Relaxed structures: Pm-3m RuAl(110) on Fm-3m CaF2(111)

8 cells of RuAl(110) on 8 of CaF2(111), with [1-11] along [2-31]; the film is strained by +3.6% and −1.9% in the plane and −0.4% along its normal. The learned potential PET-MAD placed the film on the substrate, for up to three pairs of terminations. DFT then relaxed up to 6 Å on each side of the interface, with the rest of the substrate held and the rest of the film rigid, and the same atoms of each slab alone.

The interface (48 Al, 48 Ca, 96 F and 48 Ru atoms), relaxed in r2SCAN+rVV10:
240
Lattice="-1.9187 9.9698 0 -9.5934 -3.3233 0 0 0 43.2" pbc="T T F"
F -9.589 -3.321 6.647
F -7.67 0.002 6.647
F -3.833 0.002 6.647
F -9.589 3.325 6.647
F -5.752 3.325 6.647
F -1.914 3.325 6.647
F -7.67 6.649 6.647
F -3.833 6.649 6.647
Ca -7.673 -2.217 7.456
Ca -9.591 1.106 7.456
Ca -5.754 1.106 7.456
Ca -1.917 1.106 7.456
Ca -7.673 4.429 7.456
Ca -3.835 4.429 7.456
Ca -5.754 7.752 7.456
Ca -1.917 7.752 7.456
F -9.589 -1.108 8.246
F -5.752 -1.108 8.246
F -7.67 2.216 8.246
F -3.833 2.216 8.246
F -9.589 5.539 8.246
F -5.752 5.539 8.246
F -1.914 5.539 8.246
F -3.833 8.862 8.246
F -7.674 -2.216 9.789
F -9.593 1.107 9.789
F -5.756 1.107 9.789
F -1.918 1.107 9.789
F -7.674 4.431 9.789
F -3.837 4.431 9.789
F -5.756 7.754 9.789
F -1.918 7.754 9.789
Ca -9.597 -1.108 10.573
Ca -5.76 -1.108 10.573
Ca -7.678 2.215 10.573
Ca -3.841 2.215 10.573
Ca -9.597 5.538 10.573
Ca -5.76 5.538 10.573
Ca -1.922 5.538 10.573
Ca -3.841 8.861 10.573
F -7.675 -0.002 11.361
F -3.837 -0.002 11.361
F -9.593 3.322 11.361
F -5.756 3.322 11.361
F -1.919 3.322 11.361
F -7.675 6.645 11.361
F -3.837 6.645 11.361
F -1.919 9.968 11.361
F -9.593 -1.108 12.932
F -5.756 -1.108 12.932
F -7.675 2.215 12.932
F -3.837 2.215 12.932
F -9.593 5.539 12.932
F -5.756 5.539 12.932
F -1.919 5.539 12.932
F -3.837 8.862 12.932
Ca -7.675 0 13.716
Ca -3.837 0 13.716
Ca 0 0 13.716
Ca -9.593 3.323 13.716
Ca -5.756 3.323 13.716
Ca -1.919 3.323 13.716
Ca -7.675 6.646 13.716
Ca -3.837 6.646 13.716
F -7.675 -2.216 14.499
F -9.593 1.108 14.499
F -5.756 1.108 14.499
F -1.919 1.108 14.499
F -7.675 4.431 14.499
F -3.837 4.431 14.499
F -5.756 7.754 14.499
F -1.919 7.754 14.499
F -7.675 0 16.066
F -3.837 0 16.066
F 0 0 16.066
F -9.593 3.323 16.066
F -5.756 3.323 16.066
F -1.919 3.323 16.066
F -7.675 6.646 16.066
F -3.837 6.646 16.066
Ca -7.675 -2.216 16.849
Ca -9.593 1.108 16.849
Ca -5.756 1.108 16.849
Ca -1.919 1.108 16.849
Ca -7.675 4.431 16.849
Ca -3.837 4.431 16.849
Ca -5.756 7.754 16.849
Ca -1.919 7.754 16.849
F -9.593 -1.108 17.632
F -5.756 -1.108 17.632
F -7.675 2.215 17.632
F -3.837 2.215 17.632
F -9.593 5.539 17.632
F -5.756 5.539 17.632
F -1.919 5.539 17.632
F -3.837 8.862 17.632
F -7.675 -2.205 19.188
F -9.592 1.107 19.201
F -5.761 1.116 19.192
F -1.914 1.115 19.189
F -7.664 4.435 19.197
F -3.84 4.432 19.193
F -5.739 7.753 19.195
F -1.913 7.767 19.194
Ca -9.596 -1.092 19.978
Ca -5.744 -1.102 19.973
Ca -7.677 2.219 19.974
Ca -3.841 2.212 19.97
Ca -5.747 5.548 19.978
Ca -1.907 5.537 19.979
Ca -9.583 5.556 19.966
Ca -3.829 8.87 19.968
F -3.833 0.008 20.74
F -9.595 3.341 20.743
F -7.665 6.672 20.748
F -9.588 -3.284 20.761
F -7.659 -0.012 20.759
F -5.756 3.325 20.775
F -1.951 3.318 20.76
F -3.792 6.637 20.762
F -5.694 -1.081 22.321
F -9.635 -0.985 22.334
F -7.72 2.194 22.297
F -3.839 2.164 22.328
F -1.828 5.477 22.341
F -9.561 5.564 22.271
F -5.74 5.609 22.292
F -3.853 8.874 22.269
Ca -9.575 -3.313 23.067
Ca -7.656 -0.009 23.09
Ca -3.804 0 23.106
Ca -5.774 3.321 23.082
Ca -1.969 3.306 23.106
Ca -9.571 3.404 23.079
Ca -3.802 6.645 23.076
Ca -7.654 6.683 23.096
F -7.692 -2.184 23.699
F -3.875 4.397 23.743
F -1.914 7.772 23.711
F -7.63 4.469 23.757
F -5.845 1.112 23.89
F -1.856 1.053 23.887
F -5.665 7.818 23.914
F -9.484 1.247 24.155
Al -9.16 1.473 26.083
Ru -6.496 1.162 26.205
Ru -5.458 8.174 26.218
Ru -1.288 0.355 26.263
Al -6.112 -1.358 26.413
Ru -8.729 -0.988 26.368
Ru -4.324 3.298 26.351
Al -6.978 3.614 26.378
Ru -2.241 5.357 26.423
Ru -7.642 6.072 26.417
Al -10.219 6.49 26.436
Al -2.795 7.843 26.375
Al -3.911 0.747 26.456
Al -1.758 2.832 26.489
Ru -9.671 3.975 26.486
Al -4.941 5.735 26.452
Al -9.842 -1.963 28.431
Al -2.404 -0.713 28.359
Ru -5.018 -0.303 28.45
Al -7.62 0.139 28.368
Ru -10.241 0.564 28.417
Al -5.504 2.188 28.38
Ru -8.173 2.607 28.366
Al -6.469 7.187 28.413
Ru -7.194 -2.378 28.463
Ru -2.866 1.792 28.482
Al -3.341 4.283 28.474
Ru -5.994 4.678 28.463
Al -8.636 5.109 28.524
Al -1.231 6.354 28.521
Ru -3.844 6.775 28.454
Ru -1.708 8.842 28.46
Al -6.101 -1.331 30.531
Ru -8.731 -0.91 30.506
Ru -1.321 0.325 30.515
Al -3.955 0.736 30.536
Ru -6.591 1.161 30.502
Al -9.211 1.581 30.519
Al -1.761 2.829 30.521
Ru -4.441 3.225 30.525
Al -7.086 3.637 30.511
Ru -2.273 5.304 30.55
Al -4.906 5.725 30.53
Ru -7.533 6.149 30.538
Al -10.194 6.56 30.534
Al -2.755 7.802 30.538
Ru -5.378 8.222 30.515
Ru -9.705 4.065 30.552
Ru -7.185 -2.374 32.629
Al -9.823 -1.958 32.614
Al -2.388 -0.711 32.614
Ru -5.026 -0.297 32.629
Al -7.665 0.119 32.614
Ru -10.303 0.534 32.629
Ru -2.868 1.78 32.629
Al -5.506 2.196 32.614
Ru -8.144 2.611 32.629
Al -10.782 3.027 32.614
Al -3.347 4.273 32.614
Ru -5.986 4.688 32.629
Al -8.624 5.104 32.614
Ru -11.262 5.519 32.629
Ru -3.827 6.765 32.629
Al -6.465 7.181 32.614
Al -6.106 -1.334 34.718
Ru -8.743 -0.919 34.689
Ru -1.308 0.327 34.689
Al -3.947 0.743 34.718
Ru -6.584 1.158 34.689
Al -9.224 1.573 34.718
Al -1.789 2.82 34.718
Ru -4.426 3.235 34.689
Al -7.065 3.651 34.718
Ru -9.702 4.065 34.689
Ru -2.267 5.312 34.689
Al -4.907 5.728 34.718
Ru -7.544 6.143 34.689
Al -10.183 6.558 34.718
Al -2.748 7.804 34.718
Ru -5.385 8.22 34.689
Al -9.822 -1.956 36.749
Al -2.387 -0.709 36.749
Al -7.663 0.121 36.749
Al -5.505 2.198 36.749
Al -10.781 3.029 36.749
Al -3.346 4.275 36.749
Al -8.622 5.106 36.749
Al -6.464 7.183 36.749
Ru -7.181 -2.372 36.774
Ru -5.023 -0.295 36.774
Ru -10.299 0.536 36.774
Ru -2.864 1.782 36.774
Ru -8.141 2.613 36.774
Ru -5.982 4.69 36.774
Ru -11.259 5.521 36.774
Ru -3.824 6.767 36.774

The strained slab of Pm-3m RuAl(110) alone (48 Al and 48 Ru atoms), relaxed in r2SCAN+rVV10:
96
Lattice="-1.9187 9.9698 0 -9.5934 -3.3233 0 0 0 24" pbc="T T F"
Al -6.017 -1.134 6.801
Ru -8.654 -0.722 6.784
Ru -1.216 0.526 6.784
Al -3.853 0.939 6.801
Ru -6.492 1.358 6.784
Al -9.13 1.771 6.8
Al -1.699 3.018 6.801
Ru -4.336 3.431 6.784
Al -6.975 3.851 6.801
Ru -9.612 4.263 6.783
Ru -2.175 5.51 6.784
Al -4.813 5.924 6.802
Ru -7.451 6.343 6.784
Al -10.089 6.756 6.801
Al -2.657 8.003 6.801
Ru -5.296 8.416 6.784
Ru -7.093 -2.175 8.873
Al -9.731 -1.76 8.862
Al -2.296 -0.514 8.861
Ru -4.934 -0.098 8.873
Al -7.573 0.317 8.861
Ru -10.211 0.733 8.873
Ru -2.776 1.979 8.874
Al -5.414 2.394 8.862
Ru -8.052 2.81 8.873
Al -10.69 3.225 8.861
Al -3.256 4.471 8.861
Ru -5.894 4.887 8.873
Al -8.532 5.302 8.861
Ru -11.17 5.718 8.873
Ru -3.735 6.964 8.873
Al -6.373 7.379 8.863
Al -6.014 -1.137 10.95
Ru -8.652 -0.721 10.95
Ru -1.218 0.525 10.95
Al -3.857 0.941 10.95
Ru -6.495 1.356 10.95
Al -9.133 1.771 10.95
Al -1.697 3.018 10.95
Ru -4.336 3.433 10.95
Al -6.974 3.848 10.95
Ru -9.612 4.264 10.95
Ru -2.177 5.51 10.95
Al -4.816 5.926 10.95
Ru -7.454 6.34 10.95
Al -10.092 6.756 10.95
Al -2.657 8.003 10.95
Ru -5.295 8.418 10.95
Al -9.732 -1.76 13.036
Al -2.297 -0.514 13.036
Al -7.573 0.317 13.036
Al -5.415 2.394 13.036
Al -10.691 3.225 13.036
Al -3.256 4.471 13.036
Al -8.533 5.302 13.036
Al -6.374 7.379 13.036
Ru -7.094 -2.176 13.051
Ru -4.935 -0.099 13.051
Ru -10.211 0.732 13.051
Ru -2.777 1.978 13.051
Ru -8.053 2.809 13.051
Ru -5.894 4.886 13.051
Ru -11.171 5.717 13.051
Ru -3.736 6.963 13.051
Al -6.015 -1.137 15.141
Ru -8.652 -0.722 15.111
Ru -1.217 0.524 15.111
Al -3.856 0.94 15.141
Ru -6.493 1.355 15.111
Al -9.133 1.771 15.141
Al -1.698 3.017 15.141
Ru -4.335 3.432 15.111
Al -6.974 3.848 15.141
Ru -9.611 4.263 15.111
Ru -2.176 5.509 15.111
Al -4.816 5.925 15.141
Ru -7.452 6.34 15.111
Al -10.092 6.756 15.141
Al -2.657 8.002 15.141
Ru -5.294 8.417 15.111
Ru -7.09 -2.174 17.197
Al -9.73 -1.758 17.172
Al -2.296 -0.512 17.172
Ru -4.932 -0.097 17.197
Al -7.572 0.319 17.172
Ru -10.208 0.733 17.197
Ru -2.773 1.98 17.197
Al -5.413 2.396 17.172
Ru -8.05 2.81 17.197
Al -10.69 3.227 17.172
Al -3.255 4.473 17.172
Ru -5.891 4.888 17.197
Al -8.531 5.304 17.172
Ru -11.168 5.718 17.197
Ru -3.733 6.965 17.197
Al -6.373 7.381 17.172
